Relaxed structures from a DFT study of C on S's site beside a vacancy of S in the same plane in free-standing monolayer 2H-WS2

They can include metastable forms and reference structures, such as a clean host or a free molecule. Learned potentials proposed many of the starting structures, and made any amorphous part.

A slab (CS70W36, charge +2), relaxed in r2SCAN+rVV10:
107
Lattice="19.0199 0 0 -9.5099 16.4717 0 0 0 19" pbc="T T F"
S -0.02 1.83 7.824
S -1.612 4.612 7.799
S 1.582 4.633 7.942
S 3.187 1.825 7.987
S 12.678 1.84 8.04
S 15.865 1.835 7.968
S 14.253 4.597 7.968
S -3.198 7.334 7.951
S 0.012 7.324 7.961
S 3.172 7.332 8.05
S 12.658 7.324 8.035
S -4.762 10.065 8.026
S -1.587 10.085 8.008
S 1.594 10.077 8.04
S -6.337 12.797 8.039
S -3.16 12.817 8.036
S 0.011 12.818 8.044
S 9.503 12.801 8.047
S -7.894 15.535 7.991
S -4.727 15.545 8.026
S 7.891 15.545 8.009
S 4.744 15.551 8.035
S 6.352 1.842 8.057
S 9.517 1.836 8.06
S 4.754 4.584 8.054
S 7.919 4.581 8.076
S 11.091 4.583 8.056
S 6.339 7.326 8.078
S 9.502 7.317 8.071
S 4.757 10.064 8.07
S 7.914 10.061 8.074
S 11.087 10.064 8.056
S 3.17 12.814 8.064
S 6.333 12.805 8.062
S -1.575 15.564 8.053
S 1.592 15.566 8.057
W -1.55 2.864 9.43
W -0.11 5.44 9.444
W -3.116 5.471 9.447
W 0.001 0.012 9.52
W 1.527 2.774 9.462
W 14.32 2.765 9.55
W -1.588 8.21 9.524
W 6.341 0.01 9.608
W 9.515 0.007 9.622
W 12.698 0.016 9.61
W 15.843 0.019 9.577
W 4.72 2.733 9.595
W 7.936 2.743 9.63
W 11.107 2.756 9.618
W 3.135 5.481 9.586
W 6.325 5.498 9.634
W 9.51 5.49 9.636
W 12.705 5.496 9.592
W 1.565 8.234 9.584
W 4.737 8.232 9.632
W 7.927 8.232 9.642
W 11.095 8.238 9.622
W 14.266 8.223 9.577
W -6.332 10.972 9.607
W -3.172 10.978 9.587
W -0.008 10.975 9.595
W 3.17 10.975 9.625
W 6.333 10.987 9.636
W 9.505 10.982 9.624
W -7.923 13.737 9.587
W -4.756 13.721 9.598
W -1.574 13.722 9.608
W 1.585 13.736 9.62
W 4.758 13.739 9.622
W 7.925 13.741 9.603
W -6.328 16.461 9.564
C -0.064 1.818 10.342
S 3.07 1.838 11.092
S 15.984 1.934 11.08
S 1.421 4.536 11.058
S 14.39 4.586 11.093
S -3.122 7.241 11.075
S -0.069 7.215 11.074
S -1.592 10.022 11.13
S -7.936 15.597 11.123
S 7.935 15.618 11.13
S 6.32 1.835 11.169
S 9.528 1.833 11.191
S 12.737 1.864 11.152
S 4.704 4.562 11.165
S 7.917 4.573 11.195
S 11.133 4.582 11.18
S 3.121 7.304 11.162
S 6.326 7.321 11.201
S 9.52 7.318 11.2
S 12.704 7.314 11.165
S -4.739 10.042 11.157
S 1.56 10.048 11.166
S 4.744 10.065 11.198
S 7.923 10.073 11.199
S 11.105 10.071 11.183
S -6.342 12.816 11.161
S -3.167 12.802 11.161
S -0.002 12.798 11.174
S 3.167 12.819 11.184
S 6.348 12.833 11.186
S 9.516 12.831 11.168
S -4.765 15.556 11.156
S -1.587 15.555 11.174
S 1.602 15.571 11.181
S 4.774 15.588 11.175

A slab (CS70W36), relaxed in r2SCAN+rVV10:
107
Lattice="19.0199 0 0 -9.5099 16.4717 0 0 0 19" pbc="T T F"
S -0.022 1.823 7.8
S -1.599 4.612 7.815
S 1.576 4.626 7.94
S 3.201 1.82 7.975
S 6.353 1.835 8.047
S 12.677 1.835 8.035
S 15.854 1.825 7.953
S 4.744 4.586 8.048
S 14.262 4.597 7.973
S -3.191 7.325 7.964
S 0.013 7.326 7.962
S 3.175 7.33 8.045
S 12.666 7.324 8.042
S -4.762 10.065 8.036
S -1.583 10.08 8.017
S 1.592 10.069 8.044
S -6.333 12.799 8.042
S -3.162 12.811 8.04
S 0.008 12.816 8.049
S -7.903 15.534 7.995
S -4.731 15.547 8.023
S 7.899 15.538 8.008
S -1.573 15.56 8.05
S 4.743 15.55 8.036
S 9.513 1.839 8.06
S 7.92 4.583 8.071
S 11.091 4.583 8.056
S 6.336 7.322 8.077
S 9.501 7.321 8.075
S 4.754 10.063 8.074
S 7.918 10.063 8.077
S 11.086 10.064 8.063
S 3.171 12.809 8.064
S 6.33 12.801 8.064
S 9.503 12.806 8.051
S 1.586 15.559 8.055
W -1.55 2.829 9.409
W -0.004 0.041 9.508
W 1.522 2.737 9.455
W 14.317 2.763 9.542
W -3.104 5.462 9.459
W -0.085 5.453 9.45
W -1.587 8.208 9.534
W 3.173 0.004 9.556
W 6.342 0.001 9.603
W 9.516 0.005 9.618
W 12.691 0.011 9.605
W 15.853 0.025 9.568
W 4.735 2.739 9.583
W 7.923 2.748 9.624
W 11.11 2.753 9.613
W 3.119 5.489 9.582
W 6.321 5.487 9.63
W 9.513 5.49 9.633
W 12.706 5.492 9.593
W -4.747 8.221 9.583
W 1.568 8.22 9.586
W 4.741 8.23 9.632
W 7.919 8.235 9.642
W 11.097 8.234 9.625
W -6.336 10.976 9.612
W -3.168 10.972 9.593
W -0.002 10.974 9.6
W 3.163 10.977 9.627
W 6.335 10.982 9.638
W 9.507 10.987 9.628
W -7.919 13.734 9.588
W -4.75 13.725 9.599
W -1.582 13.726 9.609
W 1.587 13.73 9.62
W 4.755 13.736 9.621
W 7.918 13.743 9.602
C -0.049 1.871 10.372
S 3.081 1.842 11.092
S 12.74 1.858 11.145
S 15.978 1.927 11.072
S 1.423 4.523 11.061
S 14.39 4.578 11.093
S -3.116 7.234 11.086
S -0.06 7.222 11.083
S -1.587 10.021 11.136
S -7.945 15.609 11.107
S -4.77 15.567 11.149
S 7.942 15.626 11.119
S 6.315 1.83 11.166
S 9.522 1.837 11.18
S 4.695 4.56 11.158
S 7.916 4.573 11.191
S 11.131 4.578 11.176
S 3.126 7.297 11.167
S 6.323 7.312 11.198
S 9.517 7.319 11.196
S 12.708 7.31 11.166
S -4.739 10.043 11.16
S 1.562 10.039 11.168
S 4.741 10.062 11.196
S 7.925 10.073 11.2
S 11.102 10.07 11.184
S -6.338 12.821 11.162
S -3.17 12.801 11.163
S -0.004 12.801 11.172
S 3.169 12.816 11.185
S 6.343 12.833 11.184
S 9.514 12.841 11.168
S -1.587 15.557 11.173
S 1.597 15.568 11.177
S 4.777 15.592 11.163

A slab (CS70W36, net moment 2 μB), relaxed in r2SCAN+rVV10:
107
Lattice="19.0199 0 0 -9.5099 16.4717 0 0 0 19" pbc="T T F"
S -0.015 1.826 7.808
S -1.602 4.585 7.83
S 1.577 4.613 7.937
S 3.183 1.829 7.985
S 6.347 1.838 8.046
S 12.682 1.838 8.034
S 15.862 1.833 7.965
S 4.749 4.585 8.042
S 14.262 4.594 7.978
S -3.192 7.322 7.959
S 0.011 7.318 7.959
S 3.174 7.325 8.04
S 12.666 7.322 8.039
S -4.762 10.064 8.03
S -1.584 10.081 8.009
S 1.592 10.067 8.037
S -6.339 12.803 8.036
S -3.165 12.815 8.034
S 0.008 12.818 8.043
S 9.504 12.8 8.041
S -7.907 15.539 7.986
S 7.908 15.547 8
S -4.737 15.552 8.021
S -1.577 15.564 8.048
S 4.751 15.554 8.033
S 9.513 1.838 8.058
S 7.921 4.581 8.068
S 11.093 4.582 8.054
S 6.336 7.321 8.069
S 9.502 7.319 8.069
S 4.754 10.064 8.064
S 7.918 10.06 8.069
S 11.089 10.061 8.055
S 3.173 12.812 8.058
S 6.336 12.805 8.055
S 1.591 15.563 8.054
W -1.511 2.804 9.441
W -0.095 5.444 9.445
W 0.005 0.053 9.514
W 1.511 2.757 9.467
W 14.311 2.771 9.548
W -3.099 5.472 9.463
W -1.589 8.21 9.529
W 6.336 0.005 9.601
W 9.516 0.006 9.616
W 12.697 0.016 9.604
W 15.858 0.012 9.569
W 4.73 2.744 9.586
W 7.923 2.746 9.622
W 11.109 2.751 9.613
W 3.127 5.482 9.578
W 6.322 5.488 9.625
W 9.513 5.489 9.63
W 12.705 5.495 9.592
W -4.745 8.221 9.58
W 1.567 8.217 9.58
W 4.741 8.23 9.624
W 7.92 8.233 9.635
W 11.097 8.234 9.619
W -6.336 10.978 9.605
W -3.17 10.974 9.586
W -0.002 10.974 9.592
W 3.164 10.977 9.619
W 6.335 10.983 9.628
W 9.51 10.982 9.619
W -7.93 13.734 9.584
W -4.754 13.728 9.594
W -1.582 13.726 9.604
W 1.587 13.73 9.615
W 4.762 13.738 9.615
W 7.93 13.739 9.597
W -6.346 16.467 9.557
C -0.055 1.837 10.466
S 3.07 1.846 11.088
S 12.737 1.86 11.149
S 15.979 1.928 11.07
S 1.428 4.529 11.067
S 14.389 4.585 11.096
S -3.116 7.243 11.089
S -0.064 7.217 11.077
S -1.587 10.024 11.128
S -7.951 15.606 11.119
S -4.776 15.566 11.148
S 7.957 15.619 11.125
S 6.312 1.833 11.165
S 9.521 1.835 11.18
S 4.699 4.564 11.159
S 7.916 4.573 11.188
S 11.13 4.578 11.174
S 3.127 7.297 11.159
S 6.323 7.314 11.192
S 9.516 7.319 11.192
S 12.707 7.313 11.162
S -4.74 10.047 11.154
S 1.562 10.039 11.16
S 4.742 10.063 11.188
S 7.925 10.072 11.19
S 11.104 10.069 11.178
S -6.344 12.823 11.157
S -3.171 12.803 11.157
S -0.004 12.8 11.166
S 3.171 12.816 11.178
S 6.351 12.832 11.178
S 9.514 12.832 11.163
S -1.59 15.558 11.168
S 1.6 15.568 11.172
S 4.782 15.589 11.162

A slab (CS70W36, charge +1, net moment 1 μB), relaxed in r2SCAN+rVV10:
107
Lattice="19.0199 0 0 -9.5099 16.4717 0 0 0 19" pbc="T T F"
S -0.022 1.83 7.815
S -1.606 4.614 7.804
S 1.581 4.629 7.935
S 3.193 1.825 7.98
S 6.352 1.838 8.049
S 12.677 1.839 8.036
S 15.861 1.834 7.963
S 4.749 4.585 8.047
S 14.255 4.597 7.968
S -3.196 7.33 7.953
S 0.013 7.328 7.954
S 3.175 7.332 8.042
S 12.661 7.324 8.035
S -4.763 10.065 8.027
S -1.584 10.084 8.008
S 1.593 10.073 8.037
S -6.335 12.798 8.037
S -3.161 12.814 8.034
S 0.009 12.818 8.043
S 9.502 12.802 8.044
S -7.896 15.533 7.988
S -4.729 15.547 8.021
S 7.895 15.541 8.005
S -1.574 15.563 8.049
S 4.744 15.552 8.034
S 9.513 1.838 8.058
S 7.919 4.582 8.07
S 11.089 4.582 8.054
S 6.337 7.322 8.072
S 9.5 7.319 8.07
S 4.755 10.064 8.067
S 7.916 10.061 8.071
S 11.087 10.062 8.055
S 3.171 12.812 8.06
S 6.332 12.801 8.059
S 1.589 15.563 8.054
W -1.55 2.854 9.423
W -0.095 5.449 9.439
W -3.112 5.468 9.449
W 0.002 0.021 9.512
W 1.527 2.762 9.458
W 14.318 2.765 9.545
W -1.588 8.21 9.524
W 6.341 0.004 9.603
W 9.516 0.007 9.618
W 12.693 0.016 9.606
W 15.847 0.019 9.572
W 4.729 2.737 9.587
W 7.927 2.747 9.624
W 11.107 2.754 9.614
W 3.125 5.487 9.579
W 6.322 5.49 9.628
W 9.512 5.49 9.631
W 12.704 5.495 9.59
W 1.567 8.225 9.58
W 4.742 8.232 9.627
W 7.921 8.234 9.638
W 11.095 8.234 9.62
W 14.271 8.222 9.576
W -6.335 10.974 9.606
W -3.17 10.973 9.586
W -0.002 10.975 9.593
W 3.165 10.978 9.622
W 6.333 10.982 9.633
W 9.508 10.983 9.622
W -7.923 13.732 9.584
W -4.751 13.724 9.594
W -1.58 13.725 9.605
W 1.585 13.731 9.617
W 4.758 13.737 9.618
W 7.922 13.741 9.599
W -6.333 16.466 9.557
C -0.059 1.833 10.346
S 3.076 1.84 11.088
S 12.737 1.862 11.148
S 15.982 1.932 11.074
S 1.423 4.534 11.057
S 14.389 4.584 11.09
S -3.119 7.238 11.076
S -0.064 7.219 11.072
S -1.589 10.022 11.128
S -7.939 15.599 11.113
S -4.768 15.561 11.15
S 7.939 15.619 11.123
S 6.317 1.832 11.166
S 9.523 1.835 11.183
S 4.698 4.563 11.159
S 7.916 4.574 11.191
S 11.13 4.58 11.175
S 3.124 7.302 11.16
S 6.324 7.315 11.196
S 9.517 7.319 11.195
S 12.706 7.313 11.162
S -4.739 10.043 11.154
S 1.561 10.042 11.163
S 4.742 10.063 11.193
S 7.924 10.072 11.195
S 11.104 10.069 11.18
S -6.339 12.817 11.157
S -3.168 12.801 11.158
S -0.004 12.799 11.169
S 3.168 12.817 11.182
S 6.346 12.83 11.181
S 9.515 12.834 11.165
S -1.587 15.556 11.171
S 1.599 15.568 11.176
S 4.775 15.589 11.166

A slab (CS70W36, charge +1, net moment 3 μB), relaxed in r2SCAN+rVV10:
107
Lattice="19.0199 0 0 -9.5099 16.4717 0 0 0 19" pbc="T T F"
S -0.015 1.826 7.807
S -1.602 4.586 7.834
S 1.575 4.612 7.936
S 3.182 1.828 7.986
S 6.343 1.837 8.046
S 12.685 1.837 8.038
S 15.862 1.831 7.965
S 4.746 4.586 8.045
S 14.264 4.595 7.985
S -3.192 7.32 7.966
S 0.012 7.321 7.961
S 3.174 7.325 8.042
S 12.669 7.321 8.044
S -4.762 10.067 8.033
S -1.582 10.08 8.013
S 1.591 10.067 8.042
S -6.339 12.803 8.036
S -3.167 12.815 8.036
S 0.008 12.82 8.045
S 9.503 12.801 8.04
S -7.909 15.539 7.982
S 7.907 15.545 7.997
S -4.739 15.554 8.021
S -1.576 15.563 8.049
S 4.751 15.556 8.036
S 9.512 1.839 8.061
S 7.921 4.579 8.072
S 11.091 4.58 8.059
S 6.333 7.32 8.072
S 9.501 7.321 8.072
S 4.754 10.065 8.067
S 7.918 10.06 8.071
S 11.087 10.06 8.056
S 3.175 12.812 8.061
S 6.335 12.804 8.056
S 1.59 15.562 8.057
W -1.514 2.799 9.44
W -0.093 5.449 9.445
W 0.005 0.051 9.511
W 1.511 2.757 9.468
W -3.096 5.472 9.475
W -1.592 8.208 9.532
W 6.338 0.004 9.602
W 9.515 0.009 9.617
W 12.694 0.014 9.608
W 15.864 0.01 9.57
W 4.729 2.746 9.587
W 7.917 2.743 9.624
W 11.115 2.748 9.615
W 14.312 2.773 9.552
W 3.123 5.479 9.58
W 6.326 5.486 9.627
W 9.512 5.494 9.632
W 12.699 5.489 9.597
W -4.744 8.23 9.584
W 1.57 8.216 9.583
W 4.739 8.234 9.626
W 7.915 8.231 9.637
W 11.101 8.232 9.622
W -3.166 10.974 9.588
W -0.003 10.98 9.595
W 3.162 10.976 9.621
W 6.338 10.983 9.63
W 9.509 10.986 9.62
W 12.679 10.977 9.606
W -7.929 13.734 9.582
W -4.756 13.733 9.594
W -1.586 13.725 9.605
W 1.591 13.728 9.617
W 4.762 13.741 9.616
W 7.928 13.739 9.596
W -6.351 16.464 9.556
C -0.054 1.834 10.464
S 3.068 1.844 11.088
S 15.982 1.926 11.07
S 1.426 4.529 11.067
S 14.388 4.586 11.1
S -3.118 7.245 11.093
S -0.065 7.217 11.078
S -1.586 10.026 11.131
S -7.955 15.606 11.119
S -4.778 15.569 11.148
S 7.96 15.618 11.126
S 6.308 1.83 11.167
S 9.519 1.836 11.18
S 12.739 1.856 11.153
S 4.697 4.564 11.159
S 7.916 4.571 11.188
S 11.126 4.575 11.176
S 3.127 7.296 11.161
S 6.32 7.313 11.193
S 9.515 7.321 11.193
S 12.708 7.313 11.162
S 1.561 10.039 11.161
S -4.74 10.053 11.154
S 4.742 10.065 11.189
S 7.926 10.073 11.191
S 11.102 10.071 11.179
S -6.345 12.825 11.156
S -3.174 12.805 11.157
S -0.004 12.804 11.168
S 3.174 12.817 11.18
S 6.351 12.833 11.178
S 9.514 12.835 11.163
S -1.59 15.557 11.169
S 1.598 15.566 11.174
S 4.784 15.59 11.162

A slab (CS70W36, charge +1, net moment 1 μB), relaxed in HSE06:
107
Lattice="18.9535 0 0 -9.4768 16.4142 0 0 0 19" pbc="T T F"
S -0.024 1.828 7.843
S -1.601 4.6 7.814
S 1.577 4.616 7.936
S 3.181 1.82 7.989
S 6.328 1.832 8.05
S 12.634 1.833 8.038
S 15.807 1.831 7.973
S 4.732 4.569 8.048
S 14.205 4.583 7.971
S -3.187 7.304 7.953
S 0.014 7.302 7.953
S 3.166 7.307 8.039
S 12.617 7.297 8.035
S -4.746 10.03 8.025
S -1.578 10.049 8.005
S 1.588 10.037 8.034
S -6.312 12.752 8.035
S -3.15 12.769 8.031
S 0.009 12.775 8.04
S 9.469 12.756 8.041
S -7.863 15.476 7.987
S -4.711 15.493 8.021
S -1.568 15.51 8.048
S 4.726 15.499 8.035
S 7.864 15.484 8.003
S 9.479 1.833 8.059
S 7.892 4.566 8.07
S 11.05 4.566 8.054
S 6.315 7.295 8.07
S 9.466 7.293 8.068
S 4.738 10.028 8.063
S 7.889 10.024 8.068
S 11.048 10.025 8.053
S 3.161 12.767 8.057
S 6.309 12.755 8.057
S 1.583 15.51 8.054
W -1.551 2.853 9.435
W -0.088 5.434 9.436
W -3.106 5.453 9.449
W 0.003 0.006 9.509
W 1.527 2.764 9.466
W 14.266 2.756 9.547
W -1.583 8.182 9.519
W 6.319 0.004 9.599
W 9.483 0.007 9.613
W 12.648 0.016 9.602
W 15.792 0.014 9.571
W 4.716 2.73 9.587
W 7.898 2.738 9.62
W 11.068 2.744 9.611
W 3.116 5.473 9.576
W 6.3 5.47 9.624
W 9.479 5.472 9.626
W 12.658 5.475 9.587
W 1.563 8.195 9.573
W 4.727 8.204 9.62
W 7.893 8.205 9.631
W 11.056 8.204 9.614
W 14.22 8.195 9.571
W -6.313 10.935 9.599
W -3.159 10.935 9.578
W -0.002 10.937 9.585
W 3.154 10.94 9.614
W 6.312 10.942 9.625
W 9.475 10.944 9.614
W -7.895 13.681 9.579
W -4.733 13.676 9.589
W -1.575 13.678 9.599
W 1.581 13.682 9.61
W 4.741 13.688 9.612
W 7.894 13.689 9.594
W -6.309 16.404 9.557
C -0.057 1.808 10.33
S 3.071 1.831 11.084
S 12.69 1.855 11.142
S 15.919 1.92 11.073
S 1.425 4.53 11.057
S 14.335 4.571 11.087
S -3.109 7.219 11.069
S -0.063 7.2 11.064
S -4.723 10.01 11.143
S -1.582 9.988 11.116
S -6.316 12.77 11.146
S -3.157 12.754 11.147
S -7.906 15.537 11.108
S -4.748 15.504 11.143
S 7.911 15.555 11.117
S 6.296 1.825 11.159
S 9.488 1.829 11.174
S 4.683 4.551 11.153
S 7.888 4.559 11.182
S 11.089 4.565 11.167
S 3.117 7.281 11.152
S 6.302 7.29 11.186
S 9.483 7.295 11.185
S 12.661 7.289 11.152
S 1.556 10.008 11.151
S 4.725 10.028 11.181
S 7.897 10.036 11.183
S 11.065 10.033 11.168
S -0.004 12.755 11.157
S 3.158 12.77 11.17
S 6.323 12.782 11.17
S 9.482 12.786 11.155
S -1.581 15.501 11.161
S 1.592 15.513 11.166
S 4.755 15.531 11.158

A slab (CS70W36), relaxed in HSE06:
107
Lattice="18.9535 0 0 -9.4768 16.4142 0 0 0 19" pbc="T T F"
S -0.024 1.815 7.81
S -1.594 4.601 7.817
S 15.796 1.818 7.947
S 1.572 4.614 7.938
S 3.194 1.813 7.97
S 6.331 1.83 8.043
S 12.632 1.829 8.031
S 4.73 4.572 8.046
S 14.211 4.583 7.97
S -3.181 7.3 7.963
S 0.015 7.301 7.96
S 3.165 7.305 8.044
S 12.621 7.299 8.042
S -4.745 10.03 8.035
S -1.577 10.046 8.015
S 1.587 10.034 8.043
S -6.31 12.753 8.04
S -3.151 12.766 8.038
S 0.008 12.772 8.048
S 9.471 12.761 8.049
S -7.873 15.477 7.991
S -4.713 15.492 8.02
S -1.567 15.506 8.048
S 4.726 15.495 8.033
S 7.869 15.481 8.004
S 9.48 1.833 8.058
S 7.893 4.568 8.07
S 11.052 4.568 8.054
S 6.314 7.297 8.076
S 9.468 7.297 8.074
S 4.739 10.028 8.073
S 7.891 10.028 8.076
S 11.048 10.029 8.062
S 3.16 12.764 8.062
S 6.308 12.756 8.061
S 1.581 15.505 8.053
W 1.524 2.731 9.445
W -1.553 2.822 9.399
W -0.082 5.437 9.445
W -0.004 0.033 9.5
W 3.163 0.004 9.548
W 14.267 2.753 9.535
W -3.096 5.445 9.454
W -1.581 8.18 9.528
W 6.32 0.002 9.596
W 9.483 0.005 9.612
W 12.646 0.011 9.598
W 15.798 0.026 9.559
W 4.719 2.73 9.576
W 7.896 2.739 9.617
W 11.072 2.744 9.607
W 3.11 5.47 9.576
W 6.3 5.468 9.624
W 9.48 5.472 9.627
W 12.661 5.472 9.588
W -4.73 8.192 9.578
W 1.564 8.191 9.581
W 4.726 8.201 9.627
W 7.892 8.207 9.637
W 11.059 8.206 9.62
W -6.313 10.938 9.606
W -3.157 10.934 9.587
W -0.001 10.935 9.593
W 3.152 10.939 9.621
W 6.313 10.944 9.632
W 9.475 10.949 9.622
W -7.89 13.686 9.582
W -4.733 13.677 9.592
W -1.576 13.678 9.602
W 1.582 13.682 9.614
W 4.739 13.688 9.614
W 7.89 13.695 9.595
C -0.051 1.864 10.351
S 1.422 4.507 11.05
S 3.071 1.836 11.08
S 12.696 1.852 11.133
S 15.92 1.918 11.061
S 4.68 4.544 11.148
S 14.339 4.561 11.083
S -3.106 7.21 11.076
S -0.059 7.198 11.074
S -4.722 10.009 11.149
S -1.581 9.986 11.124
S -4.753 15.513 11.137
S -7.914 15.553 11.096
S 7.912 15.571 11.107
S 6.292 1.824 11.155
S 9.489 1.831 11.169
S 7.889 4.557 11.181
S 11.092 4.562 11.166
S 3.116 7.272 11.158
S 6.302 7.287 11.189
S 9.484 7.294 11.187
S 12.664 7.285 11.156
S 1.557 10.005 11.158
S 4.726 10.027 11.186
S 7.898 10.039 11.19
S 11.064 10.035 11.175
S -6.315 12.776 11.152
S -3.158 12.757 11.152
S -0.003 12.757 11.161
S 3.158 12.772 11.175
S 6.322 12.788 11.173
S 9.482 12.798 11.158
S -1.582 15.504 11.161
S 1.593 15.514 11.166
S 4.761 15.538 11.15

A slab (CS70W36, charge +2), relaxed in HSE06:
107
Lattice="18.9535 0 0 -9.4768 16.4142 0 0 0 19" pbc="T T F"
S -1.61 4.595 7.81
S -0.021 1.832 7.857
S 1.582 4.624 7.936
S -3.189 7.307 7.948
S 3.173 1.823 8
S 12.635 1.836 8.045
S 15.814 1.835 7.98
S 14.2 4.582 7.972
S 0.013 7.302 7.954
S 3.167 7.309 8.043
S 12.614 7.296 8.035
S -4.746 10.029 8.021
S 1.589 10.04 8.032
S -1.581 10.051 8.002
S -6.314 12.752 8.036
S -3.149 12.772 8.033
S 0.009 12.775 8.039
S 9.469 12.751 8.04
S -7.859 15.479 7.99
S -4.708 15.492 8.024
S 4.725 15.498 8.036
S 7.854 15.483 7.997
S 6.328 1.835 8.059
S 9.481 1.831 8.061
S 4.738 4.568 8.052
S 7.892 4.563 8.075
S 11.051 4.565 8.058
S 6.318 7.296 8.071
S 9.467 7.289 8.068
S 4.738 10.027 8.062
S 7.887 10.021 8.067
S 11.05 10.023 8.051
S 3.158 12.769 8.058
S 6.309 12.753 8.056
S -1.57 15.512 8.053
S 1.585 15.512 8.058
W -1.55 2.866 9.444
W -0.097 5.425 9.434
W -3.111 5.456 9.446
W 1.529 2.792 9.475
W -1.584 8.185 9.516
W 9.47 16.395 9.512
W 6.317 0.007 9.606
W 9.484 0.007 9.618
W 12.651 0.019 9.607
W 15.789 0.008 9.573
W 4.707 2.728 9.596
W 7.904 2.736 9.627
W 11.065 2.743 9.617
W 14.271 2.756 9.553
W 3.126 5.47 9.58
W 6.302 5.476 9.628
W 9.479 5.471 9.631
W 12.658 5.478 9.59
W 1.561 8.201 9.573
W 4.727 8.205 9.622
W 7.896 8.203 9.632
W 11.054 8.204 9.615
W 14.219 8.196 9.57
W -6.311 10.933 9.598
W -3.162 10.935 9.577
W -0.003 10.938 9.584
W 3.156 10.939 9.614
W 6.309 10.941 9.624
W 9.475 10.94 9.614
W -7.898 13.683 9.58
W -4.736 13.674 9.592
W -1.571 13.676 9.601
W 1.577 13.682 9.612
W 4.743 13.687 9.613
W 7.896 13.687 9.593
W -6.3 16.397 9.566
C -0.037 1.776 10.305
S 3.065 1.83 11.089
S 12.689 1.857 11.147
S 15.929 1.923 11.076
S 1.428 4.542 11.061
S 14.337 4.574 11.089
S -3.111 7.223 11.065
S -0.067 7.196 11.062
S -4.723 10.009 11.145
S -1.584 9.989 11.115
S -6.32 12.768 11.148
S -3.156 12.754 11.149
S -7.905 15.533 11.115
S 7.903 15.546 11.125
S 6.299 1.828 11.165
S 9.491 1.826 11.184
S 4.689 4.554 11.16
S 7.889 4.559 11.187
S 11.091 4.566 11.172
S 3.114 7.286 11.151
S 6.305 7.295 11.19
S 9.484 7.293 11.189
S 12.66 7.292 11.155
S 1.556 10.011 11.152
S 4.726 10.028 11.184
S 7.896 10.035 11.184
S 11.067 10.032 11.17
S -0.003 12.751 11.161
S 3.156 12.77 11.172
S 6.325 12.78 11.171
S 9.48 12.778 11.155
S -4.744 15.497 11.152
S -1.581 15.5 11.165
S 1.594 15.512 11.17
S 4.755 15.528 11.163

A slab (CS70W36, charge -1, net moment 1 μB), relaxed in r2SCAN+rVV10:
107
Lattice="19.0199 0 0 -9.5099 16.4717 0 0 0 19" pbc="T T F"
S -0.017 1.815 7.793
S -1.594 4.587 7.837
S 15.85 1.823 7.95
S 3.193 1.825 7.982
S 12.679 1.834 8.038
S 1.571 4.615 7.951
S 14.267 4.595 7.987
S -3.187 7.319 7.978
S 0.011 7.315 7.978
S -4.761 10.064 8.049
S -1.583 10.079 8.027
S -7.913 15.538 7.998
S -4.739 15.55 8.031
S 7.909 15.538 8.003
S 4.749 15.55 8.04
S 6.348 1.836 8.053
S 9.512 1.837 8.068
S 4.747 4.587 8.052
S 7.922 4.582 8.08
S 11.094 4.583 8.064
S 3.172 7.325 8.054
S 6.336 7.322 8.086
S 9.503 7.321 8.085
S 12.669 7.324 8.054
S 1.591 10.064 8.055
S 4.754 10.063 8.083
S 7.919 10.062 8.086
S 11.088 10.063 8.074
S -6.338 12.803 8.05
S -3.165 12.812 8.05
S 0.007 12.815 8.059
S 3.172 12.808 8.072
S 6.334 12.803 8.068
S 9.505 12.802 8.057
S -1.576 15.56 8.059
S 1.587 15.558 8.063
W -1.52 2.783 9.418
W -0.008 0.067 9.507
W 1.507 2.731 9.463
W 14.312 2.767 9.547
W -0.091 5.446 9.468
W -3.088 5.464 9.476
W -1.587 8.209 9.547
W 3.163 0.006 9.561
W 6.337 0.003 9.61
W 9.515 0.004 9.626
W 12.694 0.01 9.61
W 15.865 0.023 9.565
W 4.733 2.744 9.589
W 7.921 2.746 9.631
W 11.112 2.751 9.619
W 3.124 5.482 9.588
W 6.322 5.486 9.636
W 9.515 5.489 9.641
W 12.708 5.491 9.602
W -4.742 8.219 9.595
W 1.567 8.214 9.597
W 4.74 8.229 9.64
W 11.1 8.234 9.635
W -6.336 10.98 9.622
W -3.168 10.974 9.604
W -0.002 10.973 9.609
W 3.162 10.976 9.635
W 6.336 10.985 9.645
W 9.509 10.985 9.636
W -7.926 13.737 9.596
W -4.755 13.729 9.607
W -1.584 13.726 9.618
W 1.588 13.729 9.627
W 4.758 13.737 9.625
W 7.925 13.743 9.606
W 7.92 8.234 9.651
C -0.045 1.885 10.472
S 3.07 1.848 11.098
S 15.978 1.925 11.068
S 1.428 4.513 11.075
S 14.394 4.577 11.102
S -3.112 7.234 11.105
S -0.061 7.217 11.098
S -1.587 10.023 11.146
S -7.962 15.621 11.115
S 7.957 15.632 11.125
S 6.309 1.832 11.173
S 9.522 1.836 11.186
S 12.742 1.856 11.151
S 4.697 4.559 11.166
S 7.917 4.571 11.198
S 11.134 4.575 11.184
S 3.126 7.29 11.175
S 6.322 7.311 11.206
S 9.518 7.318 11.205
S 12.71 7.309 11.176
S -4.739 10.045 11.17
S 1.562 10.037 11.177
S 4.742 10.063 11.203
S 7.925 10.073 11.207
S 11.104 10.071 11.194
S -6.344 12.827 11.172
S -3.173 12.805 11.171
S -0.003 12.802 11.179
S 3.172 12.817 11.191
S 6.349 12.838 11.19
S 9.514 12.842 11.175
S -4.78 15.572 11.155
S -1.591 15.559 11.179
S 1.601 15.569 11.182
S 4.788 15.595 11.163
